Relaxed surfaces of Be11Pd13Ga2 (Cmmm)

Miller indices refer to the conventional cell with roughly a = 4.1 Å, b = 52.9 Å, c = 2.8 Å. A slab's termination, or an adsorbate's site, needn't be the most stable one. Unless it was free, the lattice is the bulk crystal's, which may come from another functional.

A (010) slab (11 Be, 2 Ga and 13 Pd atoms), relaxed in RPBE:
26
Lattice="2.8707 0 0 0 4.0927 0 0 0 39.3251" pbc="T T F"
Ga 0 0 7.205
Pd 1.435 2.046 7.703
Be 0 2.046 9.684
Pd 1.435 0 9.756
Be 0 0 11.693
Pd 1.435 2.046 11.702
Pd 1.435 0 13.693
Be 0 2.046 13.685
Be 0 0 15.682
Pd 1.435 2.046 15.682
Pd 1.435 0 17.671
Be 0 2.046 17.672
Be 0 0 19.663
Pd 1.435 2.046 19.663
Pd 1.435 0 21.654
Be 0 2.046 21.653
Be 0 0 23.643
Pd 1.435 2.046 23.643
Pd 1.435 0 25.633
Be 0 2.046 25.64
Be 0 0 27.632
Pd 1.435 2.046 27.623
Pd 1.435 0 29.569
Be 0 2.046 29.641
Pd 1.435 2.046 31.622
Ga 0 0 32.12

A (010) slab with C added as an adsorbate (22 Be, 1 C, 4 Ga and 26 Pd atoms), relaxed in RPBE with the first 44 atoms held:
53
Lattice="2.8707 4.0927 0 -2.8707 4.0927 0 0 0 39.3251" pbc="T T F"
Ga 0 0 5.955
Ga 0 4.093 5.955
Pd -1.435 2.046 6.453
Pd 1.435 2.046 6.453
Be 0 2.046 8.434
Be 0 6.139 8.434
Pd -1.435 4.093 8.506
Pd 1.435 4.093 8.506
Be 0 0 10.443
Be 0 4.093 10.443
Pd -1.435 2.046 10.452
Pd 1.435 2.046 10.452
Be 0 2.046 12.435
Pd -1.435 4.093 12.443
Pd 1.435 4.093 12.443
Be 0 6.139 12.435
Be 0 0 14.432
Pd -1.435 2.046 14.432
Pd 1.435 2.046 14.432
Be 0 4.093 14.432
Be 0 2.046 16.422
Pd -1.435 4.093 16.421
Pd 1.435 4.093 16.421
Be 0 6.139 16.422
Be 0 0 18.413
Pd -1.435 2.046 18.413
Pd 1.435 2.046 18.413
Be 0 4.093 18.413
Be 0 2.046 20.403
Pd -1.435 4.093 20.404
Pd 1.435 4.093 20.404
Be 0 6.139 20.403
Be 0 0 22.393
Pd -1.435 2.046 22.393
Pd 1.435 2.046 22.393
Be 0 4.093 22.393
Be 0 2.046 24.39
Pd -1.435 4.093 24.383
Pd 1.435 4.093 24.383
Be 0 6.139 24.39
Be 0 0 26.382
Pd -1.435 2.046 26.373
Pd 1.435 2.046 26.373
Be 0 4.093 26.382
Be -0.005 2.038 28.341
Pd -1.435 4.087 28.303
Pd 1.435 4.07 28.343
Be 0.005 6.131 28.341
Pd -1.435 2.052 30.242
Pd -1.435 6.031 30.261
Ga 0.202 3.965 31.156
Ga 2.668 3.965 31.156
C -1.435 4.585 31.873

A (010) slab with C added as an adsorbate (22 Be, 1 C, 4 Ga and 26 Pd atoms), relaxed in RPBE with the first 44 atoms held:
53
Lattice="2.8707 4.0927 0 -2.8707 4.0927 0 0 0 39.3251" pbc="T T F"
Ga 0 0 5.955
Ga 0 4.093 5.955
Pd -1.435 2.046 6.453
Pd 1.435 2.046 6.453
Be 0 2.046 8.434
Be 0 6.139 8.434
Pd -1.435 4.093 8.506
Pd 1.435 4.093 8.506
Be 0 0 10.443
Be 0 4.093 10.443
Pd -1.435 2.046 10.452
Pd 1.435 2.046 10.452
Be 0 2.046 12.435
Pd -1.435 4.093 12.443
Pd 1.435 4.093 12.443
Be 0 6.139 12.435
Be 0 0 14.432
Pd -1.435 2.046 14.432
Pd 1.435 2.046 14.432
Be 0 4.093 14.432
Be 0 2.046 16.422
Pd -1.435 4.093 16.421
Pd 1.435 4.093 16.421
Be 0 6.139 16.422
Be 0 0 18.413
Pd -1.435 2.046 18.413
Pd 1.435 2.046 18.413
Be 0 4.093 18.413
Be 0 2.046 20.403
Pd -1.435 4.093 20.404
Pd 1.435 4.093 20.404
Be 0 6.139 20.403
Be 0 0 22.393
Pd -1.435 2.046 22.393
Pd 1.435 2.046 22.393
Be 0 4.093 22.393
Be 0 2.046 24.39
Pd -1.435 4.093 24.383
Pd 1.435 4.093 24.383
Be 0 6.139 24.39
Be 0 0 26.382
Pd -1.435 2.046 26.373
Pd 1.435 2.046 26.373
Be 0 4.093 26.382
Pd -1.435 4.093 28.283
Be 0 2.046 28.355
Pd 1.435 4.093 28.362
Be 0 6.139 28.355
Pd -1.435 2.158 30.264
Pd -1.435 6.027 30.264
Ga 0.234 4.093 31.043
Ga 2.637 4.093 31.043
C -1.435 4.093 31.886

A (010) slab with CH3 added as an adsorbate (22 Be, 1 C, 4 Ga, 3 H and 26 Pd atoms), relaxed in RPBE with the first 44 atoms held:
56
Lattice="2.8707 4.0927 0 -2.8707 4.0927 0 0 0 39.3251" pbc="T T F"
Ga 0 0 5.955
Ga 0 4.093 5.955
Pd -1.435 2.046 6.453
Pd 1.435 2.046 6.453
Be 0 2.046 8.434
Be 0 6.139 8.434
Pd -1.435 4.093 8.506
Pd 1.435 4.093 8.506
Be 0 0 10.443
Be 0 4.093 10.443
Pd -1.435 2.046 10.452
Pd 1.435 2.046 10.452
Be 0 2.046 12.435
Pd -1.435 4.093 12.443
Pd 1.435 4.093 12.443
Be 0 6.139 12.435
Be 0 0 14.432
Pd -1.435 2.046 14.432
Pd 1.435 2.046 14.432
Be 0 4.093 14.432
Be 0 2.046 16.422
Pd -1.435 4.093 16.421
Pd 1.435 4.093 16.421
Be 0 6.139 16.422
Be 0 0 18.413
Pd -1.435 2.046 18.413
Pd 1.435 2.046 18.413
Be 0 4.093 18.413
Be 0 2.046 20.403
Pd -1.435 4.093 20.404
Pd 1.435 4.093 20.404
Be 0 6.139 20.403
Be 0 0 22.393
Pd -1.435 2.046 22.393
Pd 1.435 2.046 22.393
Be 0 4.093 22.393
Be 0 2.046 24.39
Pd -1.435 4.093 24.383
Pd 1.435 4.093 24.383
Be 0 6.139 24.39
Be 0 0 26.382
Pd -1.435 2.046 26.373
Pd 1.435 2.046 26.373
Be 0 4.093 26.382
Pd -1.444 4.092 28.316
Pd 1.444 4.092 28.316
Be 0 2.052 28.375
Be 0 6.132 28.376
Pd -1.436 6.138 30.328
Pd 1.436 6.138 30.328
Ga 0 4.091 30.761
Ga 0 8.183 31.452
C 0 8.184 33.478
H -1.976 4.615 33.84
H 1.976 4.615 33.84
H 0 7.151 33.848

A (010) slab (22 Be, 4 Ga and 26 Pd atoms), relaxed in RPBE with the first 44 atoms held:
52
Lattice="2.8707 4.0927 0 -2.8707 4.0927 0 0 0 39.3251" pbc="T T F"
Ga 0 0 5.955
Ga 0 4.093 5.955
Pd -1.435 2.046 6.453
Pd 1.435 2.046 6.453
Be 0 2.046 8.434
Be 0 6.139 8.434
Pd -1.435 4.093 8.506
Pd 1.435 4.093 8.506
Be 0 0 10.443
Be 0 4.093 10.443
Pd -1.435 2.046 10.452
Pd 1.435 2.046 10.452
Be 0 2.046 12.435
Pd -1.435 4.093 12.443
Pd 1.435 4.093 12.443
Be 0 6.139 12.435
Be 0 0 14.432
Pd -1.435 2.046 14.432
Pd 1.435 2.046 14.432
Be 0 4.093 14.432
Be 0 2.046 16.422
Pd -1.435 4.093 16.421
Pd 1.435 4.093 16.421
Be 0 6.139 16.422
Be 0 0 18.413
Pd -1.435 2.046 18.413
Pd 1.435 2.046 18.413
Be 0 4.093 18.413
Be 0 2.046 20.403
Pd -1.435 4.093 20.404
Pd 1.435 4.093 20.404
Be 0 6.139 20.403
Be 0 0 22.393
Pd -1.435 2.046 22.393
Pd 1.435 2.046 22.393
Be 0 4.093 22.393
Be 0 2.046 24.39
Pd -1.435 4.093 24.383
Pd 1.435 4.093 24.383
Be 0 6.139 24.39
Be 0 0 26.382
Pd -1.435 2.046 26.373
Pd 1.435 2.046 26.373
Be 0 4.093 26.382
Pd -1.436 4.093 28.319
Pd 1.436 4.093 28.319
Be 0 2.047 28.382
Be 0 6.139 28.382
Pd -1.435 2.047 30.367
Pd 1.435 2.047 30.367
Ga 0 0 30.856
Ga 0 4.093 30.852
